Relaxed structures from a DFT study of an adlayer of CH3O on Si-terminated TiSi(210) (axes b < c < a)

They can include metastable forms and reference structures, such as a clean host or a free molecule. Learned potentials proposed many of the starting structures, and made any amorphous part.

A slab (CH3OSi32Ti32), relaxed in rev-vdW-DF2 with the first 36 atoms held:
69
Lattice="10.9641 0 0 -4.5495 8.8918 0 0 0 27.5" pbc="T T F"
Si -0.157 1.901 6
Si 4.657 3.206 6
Si -2.432 6.347 6
Si 2.382 7.652 6
Ti 2.087 3.151 6.142
Ti 6.984 4.295 6.142
Ti -0.188 7.597 6.142
Ti 4.709 8.741 6.142
Ti 1.447 0.019 6.636
Ti 6.344 1.162 6.636
Ti -0.828 4.465 6.636
Ti 4.069 5.608 6.636
Si 3.774 1.107 6.778
Si 8.588 2.413 6.778
Si 1.499 5.553 6.778
Si 6.313 6.859 6.778
Si 8.401 0.67 8.426
Si 2.251 1.975 8.426
Si 6.126 5.116 8.426
Si -0.024 6.421 8.426
Ti -0.319 1.92 8.568
Ti 4.578 3.064 8.568
Ti -2.594 6.366 8.568
Ti 2.303 7.51 8.568
Ti 7.73 3.234 9.062
Ti 1.663 4.377 9.062
Ti 5.455 7.68 9.062
Ti -0.612 8.823 9.062
Si 6.182 1.181 9.204
Si -0.907 4.322 9.204
Si 3.907 5.627 9.204
Si -3.182 8.768 9.204
Si -0.155 0.744 10.852
Si 3.72 3.885 10.852
Si -2.43 5.19 10.852
Si 1.445 8.331 10.852
Ti 2.173 1.827 11.033
Ti 5.953 5.14 11.013
Ti -0.102 6.271 11.032
Ti 8.237 0.683 11.055
Ti 5.32 2.008 11.507
Ti -0.751 3.141 11.512
Ti 3.053 6.445 11.504
Ti -3.01 7.589 11.499
Si 7.625 3.137 11.625
Si 1.516 4.345 11.619
Si -0.752 8.801 11.617
Si 5.371 7.562 11.705
Ti 3.573 3.923 13.344
Ti -2.466 5.08 13.348
Ti 1.318 8.382 13.349
Ti -0.211 0.652 13.358
Si 1.303 2.731 13.531
Si 6.174 3.922 13.47
Si -0.962 7.186 13.515
Si 3.909 8.37 13.545
Ti 2.94 0.838 13.758
Ti 7.863 1.91 13.771
Ti 0.636 5.27 13.752
Si 2.881 6.306 14.144
Ti 5.569 6.317 14.143
Si -3.184 7.675 14.148
Si 5.232 1.863 14.188
Si -0.939 3.182 14.195
O 5.547 6.021 15.899
H 5.633 4.448 17.218
C 5.293 5.496 17.169
H 4.209 5.529 17.379
H 5.826 6.084 17.933

A slab (CH3OSi32Ti32), relaxed in rev-vdW-DF2 with the first 36 atoms held:
69
Lattice="10.9641 0 0 -4.5495 8.8918 0 0 0 27.5" pbc="T T F"
Si -0.157 1.901 6
Si 4.657 3.206 6
Si -2.432 6.347 6
Si 2.382 7.652 6
Ti 2.087 3.151 6.142
Ti 6.984 4.295 6.142
Ti -0.188 7.597 6.142
Ti 4.709 8.741 6.142
Ti 1.447 0.019 6.636
Ti 6.344 1.162 6.636
Ti -0.828 4.465 6.636
Ti 4.069 5.608 6.636
Si 3.774 1.107 6.778
Si 8.588 2.413 6.778
Si 1.499 5.553 6.778
Si 6.313 6.859 6.778
Si 8.401 0.67 8.426
Si 2.251 1.975 8.426
Si 6.126 5.116 8.426
Si -0.024 6.421 8.426
Ti -0.319 1.92 8.568
Ti 4.578 3.064 8.568
Ti -2.594 6.366 8.568
Ti 2.303 7.51 8.568
Ti 7.73 3.234 9.062
Ti 1.663 4.377 9.062
Ti 5.455 7.68 9.062
Ti -0.612 8.823 9.062
Si 6.182 1.181 9.204
Si -0.907 4.322 9.204
Si 3.907 5.627 9.204
Si -3.182 8.768 9.204
Si -0.155 0.744 10.852
Si 3.72 3.885 10.852
Si -2.43 5.19 10.852
Si 1.445 8.331 10.852
Ti 8.228 0.694 11.013
Ti 2.173 1.825 11.032
Ti -0.102 6.273 11.033
Ti 5.962 5.13 11.055
Ti 5.328 2 11.504
Ti -0.735 3.143 11.499
Ti 3.045 6.454 11.507
Ti -3.025 7.587 11.512
Si 1.522 4.355 11.617
Si 5.35 7.583 11.625
Si -0.759 8.791 11.619
Si 7.645 3.116 11.706
Ti -0.191 0.634 13.349
Ti 3.593 3.936 13.349
Ti 1.298 8.369 13.344
Ti -2.486 5.098 13.358
Si 1.312 2.74 13.515
Si 6.183 3.924 13.545
Si -0.971 7.177 13.531
Si 3.899 8.368 13.47
Ti 2.911 0.825 13.752
Ti 0.665 5.284 13.758
Ti 5.589 6.356 13.771
Si 5.155 1.861 14.144
Ti 7.843 1.871 14.143
Si -0.909 3.229 14.148
Si 2.958 6.309 14.188
Si -3.213 7.628 14.195
O 7.812 1.587 15.901
C 7.533 1.091 17.177
H 7.88 0.047 17.26
H 6.444 1.12 17.362
H 8.044 1.702 17.939

A slab (CH3OSi32Ti32), relaxed in rev-vdW-DF2 with the first 36 atoms held:
69
Lattice="10.9641 0 0 -4.5495 8.8918 0 0 0 27.5" pbc="T T F"
Si -0.157 1.901 6
Si 4.657 3.206 6
Si -2.432 6.347 6
Si 2.382 7.652 6
Ti 2.087 3.151 6.142
Ti 6.984 4.295 6.142
Ti -0.188 7.597 6.142
Ti 4.709 8.741 6.142
Ti 1.447 0.019 6.636
Ti 6.344 1.162 6.636
Ti -0.828 4.465 6.636
Ti 4.069 5.608 6.636
Si 3.774 1.107 6.778
Si 8.588 2.413 6.778
Si 1.499 5.553 6.778
Si 6.313 6.859 6.778
Si 8.401 0.67 8.426
Si 2.251 1.975 8.426
Si 6.126 5.116 8.426
Si -0.024 6.421 8.426
Ti -0.319 1.92 8.568
Ti 4.578 3.064 8.568
Ti -2.594 6.366 8.568
Ti 2.303 7.51 8.568
Ti 7.73 3.234 9.062
Ti 1.663 4.377 9.062
Ti 5.455 7.68 9.062
Ti -0.612 8.823 9.062
Si 6.182 1.181 9.204
Si -0.907 4.322 9.204
Si 3.907 5.627 9.204
Si -3.182 8.768 9.204
Si -0.155 0.744 10.852
Si 3.72 3.885 10.852
Si -2.43 5.19 10.852
Si 1.445 8.331 10.852
Ti 8.228 0.694 11.013
Ti 2.173 1.825 11.032
Ti -0.102 6.273 11.033
Ti 5.962 5.129 11.055
Ti 5.328 1.999 11.504
Ti -0.735 3.143 11.499
Ti 3.045 6.454 11.507
Ti -3.025 7.587 11.512
Si 1.522 4.355 11.617
Si 5.35 7.583 11.625
Si -0.759 8.791 11.619
Si 7.645 3.116 11.705
Ti -0.192 0.634 13.349
Ti 3.593 3.936 13.349
Ti 1.298 8.369 13.344
Ti -2.486 5.098 13.358
Si 1.312 2.74 13.515
Si 6.183 3.924 13.545
Si -0.971 7.177 13.531
Si 3.899 8.368 13.47
Ti 2.911 0.825 13.752
Ti 0.665 5.283 13.758
Ti 5.589 6.356 13.771
Si 5.155 1.86 14.144
Ti 7.843 1.871 14.143
Si -0.91 3.229 14.148
Si 2.957 6.309 14.188
Si -3.214 7.628 14.195
O 7.816 1.578 15.9
H 7.875 0.011 17.228
C 7.542 1.062 17.169
H 6.457 1.103 17.367
H 8.071 1.651 17.937

A slab (CH3OSi32Ti32), relaxed in rev-vdW-DF2 with the first 36 atoms held:
69
Lattice="10.9641 0 0 -4.5495 8.8918 0 0 0 27.5" pbc="T T F"
Si -0.157 1.901 6
Si 4.657 3.206 6
Si -2.432 6.347 6
Si 2.382 7.652 6
Ti 2.087 3.151 6.142
Ti 6.984 4.295 6.142
Ti -0.188 7.597 6.142
Ti 4.709 8.741 6.142
Ti 1.447 0.019 6.636
Ti 6.344 1.162 6.636
Ti -0.828 4.465 6.636
Ti 4.069 5.608 6.636
Si 3.774 1.107 6.778
Si 8.588 2.413 6.778
Si 1.499 5.553 6.778
Si 6.313 6.859 6.778
Si 8.401 0.67 8.426
Si 2.251 1.975 8.426
Si 6.126 5.116 8.426
Si -0.024 6.421 8.426
Ti -0.319 1.92 8.568
Ti 4.578 3.064 8.568
Ti -2.594 6.366 8.568
Ti 2.303 7.51 8.568
Ti 7.73 3.234 9.062
Ti 1.663 4.377 9.062
Ti 5.455 7.68 9.062
Ti -0.612 8.823 9.062
Si 6.182 1.181 9.204
Si -0.907 4.322 9.204
Si 3.907 5.627 9.204
Si -3.182 8.768 9.204
Si -0.155 0.744 10.852
Si 3.72 3.885 10.852
Si -2.43 5.19 10.852
Si 1.445 8.331 10.852
Ti 2.173 1.827 11.033
Ti 5.954 5.14 11.013
Ti -0.102 6.271 11.032
Ti 8.237 0.683 11.055
Ti 5.32 2.008 11.507
Ti -0.751 3.141 11.512
Ti 3.053 6.445 11.504
Ti -3.01 7.589 11.499
Si 7.625 3.137 11.624
Si 1.516 4.345 11.619
Si -0.753 8.801 11.618
Si 5.371 7.562 11.706
Ti 3.573 3.923 13.344
Ti -2.466 5.08 13.349
Ti 1.318 8.382 13.349
Ti -0.211 0.652 13.358
Si 1.303 2.731 13.531
Si 6.173 3.922 13.47
Si -0.962 7.186 13.515
Si 3.909 8.37 13.545
Ti 2.94 0.838 13.758
Ti 7.863 1.91 13.771
Ti 0.636 5.27 13.752
Si 2.881 6.306 14.144
Ti 5.568 6.316 14.143
Si -3.184 7.675 14.148
Si 5.232 1.864 14.188
Si -0.939 3.182 14.195
O 5.542 6.021 15.9
H 5.632 4.457 17.229
C 5.272 5.499 17.167
H 4.184 5.511 17.355
H 5.778 6.101 17.939

A slab (CH3OSi32Ti32), relaxed in rev-vdW-DF2 with the first 36 atoms held:
69
Lattice="10.9641 0 0 -4.5495 8.8918 0 0 0 27.5" pbc="T T F"
Si -0.157 1.901 6
Si 4.657 3.206 6
Si -2.432 6.347 6
Si 2.382 7.652 6
Ti 2.087 3.151 6.142
Ti 6.984 4.295 6.142
Ti -0.188 7.597 6.142
Ti 4.709 8.741 6.142
Ti 1.447 0.019 6.636
Ti 6.344 1.162 6.636
Ti -0.828 4.465 6.636
Ti 4.069 5.608 6.636
Si 3.774 1.107 6.778
Si 8.588 2.413 6.778
Si 1.499 5.553 6.778
Si 6.313 6.859 6.778
Si 8.401 0.67 8.426
Si 2.251 1.975 8.426
Si 6.126 5.116 8.426
Si -0.024 6.421 8.426
Ti -0.319 1.92 8.568
Ti 4.578 3.064 8.568
Ti -2.594 6.366 8.568
Ti 2.303 7.51 8.568
Ti 7.73 3.234 9.062
Ti 1.663 4.377 9.062
Ti 5.455 7.68 9.062
Ti -0.612 8.823 9.062
Si 6.182 1.181 9.204
Si -0.907 4.322 9.204
Si 3.907 5.627 9.204
Si -3.182 8.768 9.204
Si -0.155 0.744 10.852
Si 3.72 3.885 10.852
Si -2.43 5.19 10.852
Si 1.445 8.331 10.852
Ti 2.173 1.827 11.033
Ti 5.953 5.14 11.013
Ti -0.102 6.271 11.032
Ti 8.237 0.684 11.055
Ti 5.32 2.008 11.507
Ti -0.751 3.141 11.512
Ti 3.053 6.446 11.504
Ti -3.01 7.589 11.499
Si 7.625 3.137 11.625
Si 1.516 4.345 11.619
Si -0.753 8.801 11.617
Si 5.371 7.562 11.705
Ti 3.573 3.923 13.344
Ti -2.466 5.08 13.349
Ti 1.318 8.382 13.349
Ti -0.211 0.652 13.358
Si 1.303 2.731 13.531
Si 6.173 3.923 13.471
Si -0.962 7.186 13.515
Si 3.908 8.37 13.544
Ti 2.94 0.838 13.758
Ti 7.863 1.91 13.771
Ti 0.636 5.27 13.752
Si 2.88 6.306 14.143
Ti 5.568 6.318 14.143
Si -3.184 7.675 14.148
Si 5.232 1.864 14.188
Si -0.939 3.182 14.195
O 5.534 6.04 15.902
C 5.244 5.56 17.181
H 5.571 4.51 17.273
H 4.156 5.611 17.364
H 5.766 6.168 17.939

A slab (C2H6O2Si32Ti32), relaxed in rev-vdW-DF2 with the first 36 atoms held:
74
Lattice="10.9641 0 0 -4.5495 8.8918 0 0 0 27.5" pbc="T T F"
Si -0.157 1.901 6
Si 4.657 3.206 6
Si -2.432 6.347 6
Si 2.382 7.652 6
Ti 2.087 3.151 6.142
Ti 6.984 4.295 6.142
Ti -0.188 7.597 6.142
Ti 4.709 8.741 6.142
Ti 1.447 0.019 6.636
Ti 6.344 1.162 6.636
Ti -0.828 4.465 6.636
Ti 4.069 5.608 6.636
Si 3.774 1.107 6.778
Si 8.588 2.413 6.778
Si 1.499 5.553 6.778
Si 6.313 6.859 6.778
Si 8.401 0.67 8.426
Si 2.251 1.975 8.426
Si 6.126 5.116 8.426
Si -0.024 6.421 8.426
Ti -0.319 1.92 8.568
Ti 4.578 3.064 8.568
Ti -2.594 6.366 8.568
Ti 2.303 7.51 8.568
Ti 7.73 3.234 9.062
Ti 1.663 4.377 9.062
Ti 5.455 7.68 9.062
Ti -0.612 8.823 9.062
Si 6.182 1.181 9.204
Si -0.907 4.322 9.204
Si 3.907 5.627 9.204
Si -3.182 8.768 9.204
Si -0.155 0.744 10.852
Si 3.72 3.885 10.852
Si -2.43 5.19 10.852
Si 1.445 8.331 10.852
Ti 8.238 0.675 11.027
Ti 2.171 1.833 11.025
Ti 5.964 5.122 11.027
Ti -0.104 6.279 11.025
Ti 5.331 2.009 11.503
Ti -0.734 3.145 11.502
Ti 3.057 6.455 11.504
Ti -3.009 7.591 11.502
Si 1.518 4.36 11.609
Si -0.757 8.805 11.609
Si 7.654 3.111 11.698
Si 5.38 7.558 11.699
Ti 3.574 3.946 13.34
Ti 1.299 8.392 13.34
Ti -0.192 0.655 13.354
Ti -2.467 5.101 13.354
Si 1.311 2.748 13.516
Si 6.176 3.931 13.481
Si -0.964 7.194 13.516
Si 3.902 8.377 13.483
Ti 2.914 0.837 13.741
Ti 0.64 5.283 13.741
Si 5.149 1.891 14.149
Ti 7.84 1.888 14.147
Si 2.874 6.337 14.149
Ti 5.564 6.332 14.146
Si -0.909 3.228 14.153
Si -3.185 7.673 14.154
O 7.837 1.585 15.906
O 5.551 6.008 15.902
H 5.77 4.34 17.083
C 5.345 5.358 17.122
H 3.505 8.842 17.133
C 7.677 0.988 17.158
H 4.263 5.284 17.331
H 6.607 0.969 17.433
H 8.236 1.555 17.921
H 5.832 5.92 17.936

A slab (C2H6O2Si32Ti32), relaxed in rev-vdW-DF2 with the first 36 atoms held:
74
Lattice="10.9641 0 0 -4.5495 8.8918 0 0 0 27.5" pbc="T T F"
Si -0.157 1.901 6
Si 4.657 3.206 6
Si -2.432 6.347 6
Si 2.382 7.652 6
Ti 2.087 3.151 6.142
Ti 6.984 4.295 6.142
Ti -0.188 7.597 6.142
Ti 4.709 8.741 6.142
Ti 1.447 0.019 6.636
Ti 6.344 1.162 6.636
Ti -0.828 4.465 6.636
Ti 4.069 5.608 6.636
Si 3.774 1.107 6.778
Si 8.588 2.413 6.778
Si 1.499 5.553 6.778
Si 6.313 6.859 6.778
Si 8.401 0.67 8.426
Si 2.251 1.975 8.426
Si 6.126 5.116 8.426
Si -0.024 6.421 8.426
Ti -0.319 1.92 8.568
Ti 4.578 3.064 8.568
Ti -2.594 6.366 8.568
Ti 2.303 7.51 8.568
Ti 7.73 3.234 9.062
Ti 1.663 4.377 9.062
Ti 5.455 7.68 9.062
Ti -0.612 8.823 9.062
Si 6.182 1.181 9.204
Si -0.907 4.322 9.204
Si 3.907 5.627 9.204
Si -3.182 8.768 9.204
Si -0.155 0.744 10.852
Si 3.72 3.885 10.852
Si -2.43 5.19 10.852
Si 1.445 8.331 10.852
Ti 8.238 0.676 11.027
Ti 2.171 1.833 11.025
Ti 5.963 5.122 11.027
Ti -0.104 6.279 11.025
Ti 5.331 2.009 11.503
Ti -0.734 3.145 11.502
Ti 3.057 6.455 11.503
Ti -3.009 7.591 11.502
Si 1.518 4.36 11.609
Si -0.757 8.806 11.609
Si 7.654 3.112 11.699
Si 5.379 7.558 11.699
Ti 3.574 3.946 13.34
Ti 1.299 8.392 13.34
Ti -0.192 0.655 13.354
Ti -2.467 5.101 13.354
Si 1.31 2.748 13.516
Si 6.176 3.932 13.482
Si -0.964 7.194 13.516
Si 3.901 8.378 13.482
Ti 2.914 0.837 13.741
Ti 0.639 5.283 13.741
Si 5.148 1.891 14.148
Ti 7.839 1.889 14.146
Si 2.874 6.337 14.148
Ti 5.564 6.335 14.146
Si -0.909 3.228 14.153
Si -3.184 7.673 14.154
O 7.824 1.588 15.906
O 5.544 6.03 15.906
H 5.742 4.405 17.148
C 5.322 5.426 17.145
C 7.62 0.994 17.153
H 3.483 8.862 17.155
H 4.237 5.364 17.346
H 6.539 0.942 17.374
H 8.121 1.584 17.939
H 5.803 6.015 17.944

A slab (C2H6O2Si32Ti32), relaxed in rev-vdW-DF2 with the first 36 atoms held:
74
Lattice="10.9641 0 0 -4.5495 8.8918 0 0 0 27.5" pbc="T T F"
Si -0.157 1.901 6
Si 4.657 3.206 6
Si -2.432 6.347 6
Si 2.382 7.652 6
Ti 2.087 3.151 6.142
Ti 6.984 4.295 6.142
Ti -0.188 7.597 6.142
Ti 4.709 8.741 6.142
Ti 1.447 0.019 6.636
Ti 6.344 1.162 6.636
Ti -0.828 4.465 6.636
Ti 4.069 5.608 6.636
Si 3.774 1.107 6.778
Si 8.588 2.413 6.778
Si 1.499 5.553 6.778
Si 6.313 6.859 6.778
Si 8.401 0.67 8.426
Si 2.251 1.975 8.426
Si 6.126 5.116 8.426
Si -0.024 6.421 8.426
Ti -0.319 1.92 8.568
Ti 4.578 3.064 8.568
Ti -2.594 6.366 8.568
Ti 2.303 7.51 8.568
Ti 7.73 3.234 9.062
Ti 1.663 4.377 9.062
Ti 5.455 7.68 9.062
Ti -0.612 8.823 9.062
Si 6.182 1.181 9.204
Si -0.907 4.322 9.204
Si 3.907 5.627 9.204
Si -3.182 8.768 9.204
Si -0.155 0.744 10.852
Si 3.72 3.885 10.852
Si -2.43 5.19 10.852
Si 1.445 8.331 10.852
Ti 8.238 0.676 11.027
Ti 2.171 1.833 11.025
Ti 5.963 5.122 11.027
Ti -0.104 6.279 11.025
Ti 5.331 2.009 11.503
Ti -0.734 3.145 11.502
Ti 3.056 6.455 11.503
Ti -3.009 7.591 11.502
Si 1.518 4.36 11.609
Si -0.757 8.806 11.609
Si 7.654 3.112 11.699
Si 5.379 7.558 11.699
Ti 3.574 3.946 13.34
Ti 1.299 8.392 13.34
Ti -0.192 0.655 13.354
Ti -2.467 5.101 13.354
Si 1.31 2.748 13.516
Si 6.176 3.932 13.482
Si -0.964 7.194 13.516
Si 3.901 8.377 13.482
Ti 2.914 0.837 13.741
Ti 0.639 5.283 13.741
Si 5.149 1.891 14.148
Ti 7.839 1.888 14.146
Si 2.874 6.337 14.148
Ti 5.564 6.335 14.146
Si -0.909 3.228 14.153
Si -3.184 7.674 14.153
O 7.825 1.584 15.905
O 5.551 6.033 15.906
H 5.751 4.409 17.149
H 3.477 8.851 17.147
C 7.621 0.986 17.151
C 5.35 5.438 17.153
H 6.54 0.939 17.373
H 4.27 5.396 17.381
H 8.127 1.57 17.938
H 5.862 6.021 17.937

A slab (C2H6O2Si32Ti32), relaxed in rev-vdW-DF2 with the first 36 atoms held:
74
Lattice="10.9641 0 0 -4.5495 8.8918 0 0 0 27.5" pbc="T T F"
Si -0.157 1.901 6
Si 4.657 3.206 6
Si -2.432 6.347 6
Si 2.382 7.652 6
Ti 2.087 3.151 6.142
Ti 6.984 4.295 6.142
Ti -0.188 7.597 6.142
Ti 4.709 8.741 6.142
Ti 1.447 0.019 6.636
Ti 6.344 1.162 6.636
Ti -0.828 4.465 6.636
Ti 4.069 5.608 6.636
Si 3.774 1.107 6.778
Si 8.588 2.413 6.778
Si 1.499 5.553 6.778
Si 6.313 6.859 6.778
Si 8.401 0.67 8.426
Si 2.251 1.975 8.426
Si 6.126 5.116 8.426
Si -0.024 6.421 8.426
Ti -0.319 1.92 8.568
Ti 4.578 3.064 8.568
Ti -2.594 6.366 8.568
Ti 2.303 7.51 8.568
Ti 7.73 3.234 9.062
Ti 1.663 4.377 9.062
Ti 5.455 7.68 9.062
Ti -0.612 8.823 9.062
Si 6.182 1.181 9.204
Si -0.907 4.322 9.204
Si 3.907 5.627 9.204
Si -3.182 8.768 9.204
Si -0.155 0.744 10.852
Si 3.72 3.885 10.852
Si -2.43 5.19 10.852
Si 1.445 8.331 10.852
Ti 8.238 0.676 11.027
Ti 2.171 1.833 11.025
Ti 5.963 5.122 11.027
Ti -0.104 6.279 11.025
Ti 5.331 2.009 11.503
Ti -0.734 3.145 11.502
Ti 3.057 6.455 11.503
Ti -3.009 7.591 11.502
Si 1.518 4.36 11.609
Si -0.757 8.806 11.609
Si 7.654 3.111 11.699
Si 5.38 7.557 11.699
Ti 3.574 3.946 13.34
Ti 1.299 8.392 13.34
Ti -0.193 0.655 13.354
Ti -2.467 5.101 13.354
Si 1.31 2.748 13.516
Si 6.176 3.931 13.482
Si -0.964 7.194 13.516
Si 3.901 8.377 13.482
Ti 2.914 0.837 13.741
Ti 0.639 5.283 13.741
Si 5.149 1.891 14.148
Ti 7.839 1.888 14.146
Si 2.874 6.337 14.148
Ti 5.565 6.334 14.146
Si -0.909 3.227 14.154
Si -3.184 7.673 14.153
O 7.825 1.576 15.904
O 5.553 6.026 15.905
C 7.619 0.957 17.139
H 5.774 4.392 17.132
C 5.361 5.416 17.146
H 3.485 8.825 17.122
H 6.538 0.897 17.356
H 4.282 5.36 17.376
H 8.116 1.533 17.938
H 5.868 5.997 17.935

A slab (C3H9O3Si32Ti32), relaxed in rev-vdW-DF2 with the first 36 atoms held:
79
Lattice="10.9641 0 0 -4.5495 8.8918 0 0 0 27.5" pbc="T T F"
Si -0.157 1.901 6
Si 4.657 3.206 6
Si -2.432 6.347 6
Si 2.382 7.652 6
Ti 2.087 3.151 6.142
Ti 6.984 4.295 6.142
Ti -0.188 7.597 6.142
Ti 4.709 8.741 6.142
Ti 1.447 0.019 6.636
Ti 6.344 1.162 6.636
Ti -0.828 4.465 6.636
Ti 4.069 5.608 6.636
Si 3.774 1.107 6.778
Si 8.588 2.413 6.778
Si 1.499 5.553 6.778
Si 6.313 6.859 6.778
Si 8.401 0.67 8.426
Si 2.251 1.975 8.426
Si 6.126 5.116 8.426
Si -0.024 6.421 8.426
Ti -0.319 1.92 8.568
Ti 4.578 3.064 8.568
Ti -2.594 6.366 8.568
Ti 2.303 7.51 8.568
Ti 7.73 3.234 9.062
Ti 1.663 4.377 9.062
Ti 5.455 7.68 9.062
Ti -0.612 8.823 9.062
Si 6.182 1.181 9.204
Si -0.907 4.322 9.204
Si 3.907 5.627 9.204
Si -3.182 8.768 9.204
Si -0.155 0.744 10.852
Si 3.72 3.885 10.852
Si -2.43 5.19 10.852
Si 1.445 8.331 10.852
Ti 8.243 0.668 11.018
Ti 2.161 1.851 11.043
Ti 5.968 5.111 11.025
Ti -0.112 6.283 11.002
Ti 5.332 2.008 11.508
Ti -0.718 3.156 11.482
Ti 3.073 6.47 11.48
Ti -2.999 7.588 11.498
Si -0.757 8.816 11.606
Si 7.658 3.101 11.698
Si 1.516 4.402 11.693
Si 5.394 7.549 11.69
Ti -0.176 0.642 13.349
Ti 3.59 3.931 13.347
Ti -2.472 5.079 13.348
Ti 1.313 8.402 13.337
Si 1.314 2.748 13.534
Si 6.179 3.917 13.488
Si -0.963 7.184 13.455
Si 3.918 8.368 13.467
Ti 2.909 0.824 13.746
Si -0.953 3.118 14.083
Ti 0.574 5.269 14.148
Si 2.9 6.33 14.09
Ti 5.568 6.322 14.139
Ti 7.8 1.848 14.161
Si 5.138 1.883 14.155
Si -3.167 7.641 14.156
O 7.756 1.519 15.922
O 0.271 5.401 15.911
O 5.524 6.019 15.903
C 7.41 0.853 17.101
H -1.115 4.443 17.096
C -0.5 5.362 17.076
C 5.179 5.416 17.114
H -1.174 6.237 17.113
H 3.268 8.718 17.087
H 6.31 0.795 17.195
H 5.58 4.387 17.152
H 4.079 5.37 17.214
H 7.82 1.39 17.973
H 0.155 5.377 17.964
H 5.595 5.994 17.957

A slab (C3H9O3Si32Ti32), relaxed in rev-vdW-DF2 with the first 36 atoms held:
79
Lattice="10.9641 0 0 -4.5495 8.8918 0 0 0 27.5" pbc="T T F"
Si -0.157 1.901 6
Si 4.657 3.206 6
Si -2.432 6.347 6
Si 2.382 7.652 6
Ti 2.087 3.151 6.142
Ti 6.984 4.295 6.142
Ti -0.188 7.597 6.142
Ti 4.709 8.741 6.142
Ti 1.447 0.019 6.636
Ti 6.344 1.162 6.636
Ti -0.828 4.465 6.636
Ti 4.069 5.608 6.636
Si 3.774 1.107 6.778
Si 8.588 2.413 6.778
Si 1.499 5.553 6.778
Si 6.313 6.859 6.778
Si 8.401 0.67 8.426
Si 2.251 1.975 8.426
Si 6.126 5.116 8.426
Si -0.024 6.421 8.426
Ti -0.319 1.92 8.568
Ti 4.578 3.064 8.568
Ti -2.594 6.366 8.568
Ti 2.303 7.51 8.568
Ti 7.73 3.234 9.062
Ti 1.663 4.377 9.062
Ti 5.455 7.68 9.062
Ti -0.612 8.823 9.062
Si 6.182 1.181 9.204
Si -0.907 4.322 9.204
Si 3.907 5.627 9.204
Si -3.182 8.768 9.204
Si -0.155 0.744 10.852
Si 3.72 3.885 10.852
Si -2.43 5.19 10.852
Si 1.445 8.331 10.852
Ti 8.235 0.679 11.003
Ti 2.157 1.85 11.02
Ti 5.972 5.115 11.039
Ti -0.12 6.297 11.027
Ti 5.349 2.017 11.481
Ti -0.71 3.151 11.48
Ti 3.057 6.466 11.499
Ti -3.005 7.595 11.507
Si 5.365 7.566 11.607
Si 7.665 3.101 11.694
Si 1.52 4.405 11.691
Si -0.76 8.845 11.698
Ti -0.177 0.6 13.335
Ti -2.47 5.063 13.345
Ti 1.33 8.367 13.35
Ti 3.623 3.933 13.351
Si 1.321 2.729 13.47
Si 6.204 3.906 13.532
Si -0.962 7.167 13.495
Si 3.922 8.352 13.452
Ti 5.577 6.325 13.748
Ti 7.816 1.825 14.145
Si 5.175 1.854 14.082
Si -0.93 3.099 14.09
Ti 0.629 5.262 14.141
Ti 2.854 0.801 14.166
Si 3 6.304 14.16
Si -3.224 7.515 14.154
O 2.559 0.967 15.925
O 7.75 1.48 15.904
O 0.367 5.394 15.906
H 1.198 2.024 17.048
H 2.913 8.655 17.003
C 7.282 0.852 17.062
C 1.809 1.105 17.097
C -0.32 5.454 17.121
H 1.134 0.238 17.218
H 6.196 1.023 17.174
H -1.022 4.603 17.201
H -0.896 6.394 17.183
H 7.803 1.255 17.947
H 2.48 1.165 17.97
H 0.393 5.414 17.962

A slab (C3H9O3Si32Ti32), relaxed in rev-vdW-DF2 with the first 36 atoms held:
79
Lattice="10.9641 0 0 -4.5495 8.8918 0 0 0 27.5" pbc="T T F"
Si -0.157 1.901 6
Si 4.657 3.206 6
Si -2.432 6.347 6
Si 2.382 7.652 6
Ti 2.087 3.151 6.142
Ti 6.984 4.295 6.142
Ti -0.188 7.597 6.142
Ti 4.709 8.741 6.142
Ti 1.447 0.019 6.636
Ti 6.344 1.162 6.636
Ti -0.828 4.465 6.636
Ti 4.069 5.608 6.636
Si 3.774 1.107 6.778
Si 8.588 2.413 6.778
Si 1.499 5.553 6.778
Si 6.313 6.859 6.778
Si 8.401 0.67 8.426
Si 2.251 1.975 8.426
Si 6.126 5.116 8.426
Si -0.024 6.421 8.426
Ti -0.319 1.92 8.568
Ti 4.578 3.064 8.568
Ti -2.594 6.366 8.568
Ti 2.303 7.51 8.568
Ti 7.73 3.234 9.062
Ti 1.663 4.377 9.062
Ti 5.455 7.68 9.062
Ti -0.612 8.823 9.062
Si 6.182 1.181 9.204
Si -0.907 4.322 9.204
Si 3.907 5.627 9.204
Si -3.182 8.768 9.204
Si -0.155 0.744 10.852
Si 3.72 3.885 10.852
Si -2.43 5.19 10.852
Si 1.445 8.331 10.852
Ti 8.243 0.668 11.019
Ti 2.161 1.851 11.043
Ti 5.968 5.112 11.025
Ti -0.112 6.283 11.002
Ti 5.332 2.008 11.507
Ti -0.718 3.156 11.482
Ti 3.073 6.47 11.481
Ti -2.999 7.588 11.498
Si -0.757 8.815 11.606
Si 7.659 3.101 11.697
Si 1.516 4.402 11.693
Si 5.394 7.549 11.691
Ti -0.175 0.642 13.349
Ti 3.59 3.93 13.346
Ti -2.472 5.078 13.347
Ti 1.313 8.402 13.337
Si 1.314 2.748 13.534
Si 6.179 3.916 13.485
Si -0.963 7.184 13.455
Si 3.919 8.369 13.47
Ti 2.909 0.824 13.746
Si -0.952 3.118 14.083
Ti 0.575 5.269 14.147
Si 2.902 6.33 14.093
Ti 5.57 6.319 14.139
Ti 7.799 1.85 14.162
Si 5.137 1.883 14.154
Si -3.167 7.642 14.155
O 7.75 1.532 15.924
O 0.27 5.399 15.91
O 5.549 5.994 15.899
C 7.393 0.882 17.108
H 5.697 4.326 17.091
H -1.116 4.439 17.092
C 5.27 5.345 17.104
C -0.5 5.357 17.076
H -1.172 6.233 17.116
H 3.246 8.745 17.11
H 6.292 0.83 17.196
H 4.177 5.268 17.248
H 5.708 5.907 17.946
H 7.799 1.428 17.977
H 0.155 5.367 17.963
